Relaxed crystal structures

CuSbF6 (R-3), relaxed in r2SCAN+rVV10:
{"group": "R-3", "cell": {"a": 5.084, "c": 14.382}, "sites": [["Sb", "3a", 0, 0, 0], ["Cu", "3b", 0, 0, 0.5], ["F", "18f", 0.2985, 0.3184, 0.0786]]}

AgSbF6 (R-3), relaxed in r2SCAN+rVV10:
{"group": "R-3", "cell": {"a": 5.177, "c": 15.349}, "sites": [["Sb", "3a", 0, 0, 0], ["Ag", "3b", 0, 0, 0.5], ["F", "18f", 0.3131, 0.2808, 0.0718]]}

AgSbF6 (R-3), relaxed in r2SCAN+rVV10:
{"group": "R-3", "cell": {"a": 7.128, "c": 6.993}, "sites": [["Sb", "3a", 0, 0, 0], ["Ag", "3b", 0, 0, 0.5], ["F", "18f", 0.175, 0.2376, 0.162]]}

SbF3 (R-3), relaxed in r2SCAN+rVV10:
{"group": "R-3", "cell": {"a": 6.223, "c": 11.69}, "sites": [["Sb", "6c", 0, 0, 0.2074], ["F", "18f", 0.2337, 0.2613, 0.1033]]}

Ba2BiSbO6 (R-3), no spin, relaxed in r2SCAN+rVV10:
{"group": "R-3", "cell": {"a": 6.061, "c": 14.669}, "sites": [["Sb", "3a", 0, 0, 0], ["Bi", "3b", 0, 0, 0.5], ["Ba", "6c", 0, 0, 0.2491], ["O", "18f", 0.1994, 0.3065, 0.0782]]}
